Relaxed structures from a DFT study of one Sb atom on free-standing monolayer 1H-MoTe2 with two Te vacancies, one in each face and as close as they can be

They can include metastable forms and reference structures, such as a clean host or a free molecule. Learned potentials proposed many of the starting structures, and made any amorphous part.

A slab (Mo21SbTe40, net moment 1 μB), relaxed in r2SCAN+rVV10:
62
Lattice="15.928 3.0653 0 -10.6187 12.2614 0 0 0 18" pbc="T T F"
Te 5.28 3.053 7.011
Te 8.868 3.072 7.023
Te -3.542 6.121 7.035
Te -0.013 6.093 7.049
Te 3.499 6.102 7.02
Te 7.061 6.137 7.006
Te 10.615 6.142 7.017
Te -5.344 9.219 7.043
Te -1.771 9.205 7.033
Te 1.773 9.224 7.035
Te 5.287 9.219 7.014
Te 8.828 9.229 7.01
Te -3.556 12.266 7.023
Te 0.032 12.298 7.049
Te 1.664 2.915 7.078
Te -1.733 2.959 7.073
Te 12.51 3.096 7.08
Te -7.217 12.266 7.062
Te 3.607 12.423 7.077
Te 6.995 12.38 7.067
Mo 5.27 1.019 8.81
Mo 3.505 4.043 8.813
Mo 7.065 4.089 8.8
Mo 10.633 4.114 8.824
Mo 12.379 7.132 8.829
Mo -5.329 7.159 8.818
Mo -1.778 7.154 8.827
Mo 1.758 7.155 8.821
Mo 5.284 7.151 8.801
Mo 8.825 7.174 8.804
Mo -3.552 10.229 8.825
Mo 0 10.239 8.828
Mo 3.552 10.266 8.82
Mo 7.052 10.25 8.808
Mo -1.78 13.295 8.82
Mo 1.523 0.829 8.885
Mo -0.035 4.045 8.863
Mo 14.329 4 8.928
Mo -7.126 10.245 8.85
Mo 1.791 13.338 8.866
Mo 5.339 13.593 8.886
Te 1.727 2.962 10.608
Te 5.293 3.06 10.599
Te 8.844 3.083 10.604
Te -3.552 6.128 10.613
Te -0.01 6.128 10.626
Te 3.521 6.106 10.599
Te 7.058 6.136 10.594
Te 10.592 6.149 10.611
Te -5.326 9.206 10.62
Te -1.775 9.207 10.618
Te 1.78 9.22 10.61
Te 5.295 9.204 10.599
Te 8.818 9.217 10.606
Te -7.158 12.284 10.622
Te -3.565 12.274 10.613
Te -0.004 12.282 10.626
Te 3.603 12.348 10.615
Te 7.014 12.317 10.618
Te -1.792 3.017 10.656
Te 12.425 3.119 10.651
Sb 15.894 3.086 10.994

A slab (Mo21SbTe40, net moment 1 μB), relaxed in r2SCAN+rVV10:
62
Lattice="15.928 3.0653 0 -10.6187 12.2614 0 0 0 18" pbc="T T F"
Te 5.328 3.034 7.014
Te 8.903 3.044 7.016
Te -3.501 6.087 7.041
Te 3.544 6.077 7.026
Te 7.103 6.114 7.007
Te 10.658 6.116 7.017
Te -5.309 9.196 7.045
Te -1.737 9.17 7.035
Te 1.8 9.185 7.026
Te 5.327 9.199 7.011
Te 8.866 9.212 7.012
Te -3.525 12.24 7.029
Te 0.058 12.262 7.045
Te -1.669 2.912 7.08
Te 1.729 2.902 7.083
Te 12.541 3.066 7.068
Te 0.03 6.057 7.053
Te -7.167 12.254 7.062
Te 3.632 12.377 7.068
Te 7.028 12.385 7.071
Mo 3.561 4.023 8.824
Mo 7.114 4.068 8.803
Mo 10.671 4.079 8.816
Mo -5.29 7.136 8.821
Mo -1.735 7.12 8.83
Mo 1.798 7.13 8.823
Mo 5.329 7.136 8.801
Mo 12.426 7.094 8.83
Mo 8.868 7.152 8.805
Mo -3.514 10.199 8.826
Mo 0.037 10.204 8.827
Mo 3.575 10.235 8.809
Mo 7.086 10.237 8.805
Mo -5.307 13.267 8.821
Mo -1.741 13.269 8.818
Mo 1.615 0.845 8.914
Mo 14.382 3.915 8.91
Mo 0.031 4.014 8.87
Mo -7.077 10.242 8.853
Mo 1.825 13.307 8.854
Mo 5.324 13.601 8.867
Te -1.734 2.959 10.636
Te 1.796 2.956 10.635
Te 5.346 3.044 10.608
Te 8.889 3.056 10.605
Te 12.464 3.082 10.639
Te -3.512 6.092 10.613
Te 0.034 6.097 10.63
Te 3.568 6.091 10.603
Te 7.101 6.117 10.595
Te 10.635 6.118 10.607
Te -5.289 9.182 10.623
Te -1.738 9.174 10.62
Te 1.815 9.192 10.614
Te 5.33 9.19 10.596
Te 8.851 9.199 10.604
Te -3.521 12.247 10.613
Te -7.095 12.271 10.647
Te 0.034 12.252 10.622
Te 3.629 12.319 10.602
Te 7.036 12.323 10.595
Sb -10.588 12.258 10.993

A slab (Mo21SbTe40, net moment 1 μB), relaxed in r2SCAN+rVV10:
62
Lattice="15.928 3.0653 0 -10.6187 12.2614 0 0 0 18" pbc="T T F"
Te -1.735 2.997 7.196
Te 1.73 2.988 7.2
Te 5.293 3.052 7.204
Te 8.864 3.061 7.163
Te 12.473 3.072 7.2
Te -3.539 6.13 7.172
Te -0.004 6.075 7.234
Te 3.525 6.119 7.162
Te 7.077 6.131 7.156
Te 10.636 6.126 7.205
Te -5.358 9.226 7.234
Te -1.771 9.196 7.175
Te 1.768 9.199 7.172
Te 5.303 9.216 7.205
Te 8.843 9.213 7.163
Te -7.159 12.264 7.195
Te -3.543 12.26 7.172
Te 0.048 12.288 7.234
Te 3.579 12.329 7.196
Te 7.029 12.333 7.2
Mo -0.004 3.987 9.022
Mo 10.636 4.046 8.976
Mo -3.495 4.097 8.98
Mo 3.492 4.091 8.976
Mo 7.104 4.098 8.962
Mo -5.32 7.127 8.976
Mo 5.303 7.125 8.962
Mo -1.798 7.16 8.98
Mo 1.794 7.159 8.975
Mo 8.825 7.171 8.962
Mo -3.521 10.238 8.98
Mo 0.006 10.192 8.979
Mo -7.167 10.27 9.022
Mo 3.506 10.254 8.979
Mo 7.104 10.256 8.976
Mo -5.325 13.239 8.979
Mo -1.789 13.304 8.975
Mo 1.857 13.333 9.022
Mo 1.79 1.029 9.066
Mo 14.139 4.104 9.067
Mo 5.303 13.261 9.067
Te 5.307 3.064 10.733
Te -0.002 6.115 10.747
Te 10.619 6.132 10.733
Te -5.324 9.205 10.747
Te 5.306 9.198 10.733
Te 0.013 12.269 10.747
Sb -0.002 0 10.784
Te 1.786 3.048 10.839
Te -1.792 3.052 10.844
Te 8.848 3.071 10.778
Te 12.392 3.09 10.84
Te -3.545 6.132 10.784
Te 3.542 6.128 10.777
Te 7.077 6.131 10.764
Te -1.771 9.197 10.784
Te 1.77 9.193 10.783
Te 8.842 9.194 10.778
Te -7.083 12.286 10.843
Te -3.538 12.265 10.784
Te 3.561 12.252 10.843
Te 7.054 12.255 10.84

A slab (Mo21SbTe40, net moment 1 μB), relaxed in r2SCAN+rVV10:
62
Lattice="15.928 3.0653 0 -10.6187 12.2614 0 0 0 18" pbc="T T F"
Te -1.763 3.067 7.102
Te 1.754 3.077 7.091
Te 8.83 3.061 7.122
Te 12.4 3.069 7.114
Te 7.083 6.135 7.134
Te -3.537 6.152 7.125
Te 3.547 6.16 7.122
Te -1.769 9.201 7.121
Te 1.752 9.192 7.12
Te 8.869 9.177 7.129
Te -7.084 12.244 7.083
Te -3.522 12.254 7.118
Te 3.547 12.269 7.112
Te 7.085 12.261 7.103
Te 5.281 3.054 7.293
Te -0.005 6.105 7.3
Te 10.657 6.11 7.321
Te -5.335 9.21 7.298
Te 5.313 9.238 7.319
Te 0.034 12.283 7.309
Mo 2.096 1.21 8.983
Mo -0.004 3.903 8.984
Mo 10.6 3.905 8.988
Mo 7.165 4.139 8.97
Mo -3.382 4.197 8.985
Mo 3.394 4.178 8.965
Mo -5.304 7.032 8.977
Mo 5.312 7.049 8.975
Mo -1.88 7.224 8.974
Mo 1.871 7.216 8.971
Mo 8.762 7.202 8.979
Mo -0.004 10.093 8.974
Mo -7.241 10.313 8.981
Mo -3.433 10.281 8.968
Mo 3.372 10.292 8.985
Mo 7.252 10.297 8.986
Mo 5.326 12.816 9.05
Mo -5.309 13.115 8.961
Mo -1.882 13.347 8.973
Mo 1.939 13.381 8.997
Mo 13.763 4.335 9.051
Sb 5.273 15.305 9.798
Te 5.281 3.053 10.637
Te -0.002 6.115 10.649
Te 10.646 6.116 10.65
Te -5.323 9.213 10.649
Te 5.313 9.221 10.647
Te 0.014 12.272 10.65
Te 8.809 3.057 10.829
Te 7.079 6.129 10.814
Te -3.536 6.166 10.835
Te 3.544 6.151 10.818
Te -1.774 9.204 10.822
Te 1.741 9.179 10.832
Te 8.879 9.17 10.833
Te -3.533 12.254 10.818
Te 12.322 3.042 10.91
Te -1.771 3.136 10.917
Te 1.775 3.094 10.866
Te 3.49 12.215 10.909
Te 7.144 12.225 10.913
Te -7.055 12.257 10.866

A slab (Mo21SbTe40, net moment 1 μB), relaxed in r2SCAN+rVV10:
62
Lattice="15.928 3.0653 0 -10.6187 12.2614 0 0 0 18" pbc="T T F"
Te -1.78 3.089 7.136
Te 1.767 3.143 7.086
Te 12.359 3.058 7.137
Te -7.015 12.245 7.091
Te 3.475 12.226 7.085
Te 7.129 12.218 7.09
Te 8.828 3.062 7.183
Te -3.538 6.141 7.182
Te 7.079 6.134 7.185
Te 3.544 6.172 7.167
Te -1.777 9.191 7.179
Te 1.734 9.184 7.166
Te 8.874 9.168 7.17
Te -3.512 12.248 7.169
Te -0.01 6.112 7.35
Te -5.327 9.206 7.347
Te 5.305 9.228 7.347
Te 5.285 3.059 7.35
Te 10.642 6.114 7.36
Te 0.012 12.27 7.351
Sb -10.582 12.242 8.186
Mo 2.16 1.272 8.947
Mo 5.289 12.824 8.948
Mo -0.003 3.903 9.019
Mo 10.611 3.92 9.037
Mo 7.165 4.144 9.024
Mo -3.398 4.173 9.039
Mo 3.384 4.198 9.012
Mo 13.837 4.273 9.017
Mo -5.31 7.027 9.025
Mo 5.308 7.057 9.019
Mo -1.879 7.215 9.031
Mo 1.868 7.218 9.023
Mo 8.761 7.202 9.028
Mo -0.01 10.091 9.026
Mo -7.249 10.317 9.002
Mo -3.433 10.279 9.026
Mo 3.365 10.301 9.015
Mo 7.242 10.293 9.009
Mo -5.293 13.106 9.014
Mo -1.877 13.341 9.03
Mo 1.928 13.373 9.018
Te 5.27 3.05 10.682
Te -0.001 6.104 10.703
Te 10.64 6.115 10.709
Te -5.348 9.217 10.691
Te 5.306 9.241 10.678
Te 0.022 12.272 10.703
Te 12.385 3.048 10.909
Te -1.754 3.071 10.915
Te 1.766 3.072 10.895
Te 8.817 3.06 10.877
Te 7.072 6.135 10.864
Te -3.544 6.152 10.88
Te 3.543 6.16 10.869
Te -1.777 9.197 10.878
Te 1.748 9.189 10.874
Te 8.86 9.184 10.875
Te -7.093 12.267 10.885
Te -3.531 12.251 10.879
Te 3.533 12.268 10.898
Te 7.068 12.27 10.883
